Crystal record: Bi4P2Se3S (Cm)

This crystal was modelled from Bi2AsS2 (C2/m; itself a constructed crystal) by replacing 75% of the S by Se in an ordered pattern, then replacing As by P.

How was it computed?
Structure relaxed by r2SCAN in our DFT code. Also run on that structure: G0W0@HSE06 (VASP). Relaxed separately: PBEsol (our DFT code).

Computing times, on virtual CPUs of a shared AMD EPYC server
Method | k-points | One run
r2SCAN (our DFT code) | 7×7×2 | 2.5 min on 1 CPU
PBEsol (our DFT code) | 7×7×2 | 80 s on 1 CPU
r2SCAN+D4 (VASP) | 7×7×2 | not given
HSE06 (VASP) | 4×4×1 | not given
G0W0@HSE06 (VASP) | 4×4×1 | not given
evGW@r2SCAN (VASP) | 4×4×1 | not given
One run is the wall time to compute the 10-atom cell from scratch, at fixed geometry with those k-points, plus any analysis of its bands, orbitals and charges, which differs between methods.

The G0W0@HSE06 gap is rough, as its basis and k-mesh aren't fully converged. Spin-orbit coupling is left out of the properties listed below, though the crystal holds Bi. The formation energy's elemental references include orthorhombic P and the S8 molecule. A review of the runs doubts the band gap from G0W0@HSE06 (VASP) and evGW@r2SCAN (VASP), as the step to a band edge, which was taken from another method's bands, may not hold here.

Where are the atoms?
Monoclinic, Cm (No. 8), with a = 10.973 Å, b = 4.084 Å, c = 13.172 Å, β = 112.4°
Se 2a (0.6612, 0, 0.5822), 2a (0.5160, 0, 0.2294), 2a (0.4859, 0, 0.7682)
S 2a (0.3304, 0, 0.4249)
P 2a (0.8984, 0, 0.9914), 2a (0.1048, 0, 0.0082)
Bi 2a (0.9121, 0, 0.5994), 2a (0.0877, 0, 0.3970), 2a (0.7149, 0, 0.1501), 2a (0.2887, 0, 0.8492)

What is known of its stability?
At 0 K, r2SCAN finds no imaginary vibration at the zone centre.

What does the calculation predict?
Property | r2SCAN | G0W0@HSE06 | PBEsol
Band gap (eV) | 0.33 | 0.68 | 0.00
Formation energy (eV/atom) | −0.244 | n/a | −0.209
Volume per atom (Å³) | 27.29 | n/a | 25.45
Bulk modulus (GPa) | n/a | n/a | 40
Harmonic-mean electron mass (m_e) | 0.220 | n/a | n/a

In r2SCAN the valence edge is mainly Bi p and P p; the conduction edge is mainly Bi p. evGW@r2SCAN tends to overestimate gaps. The self-consistent evGW@r2SCAN in the program VASP gives a band gap of 0.64 eV.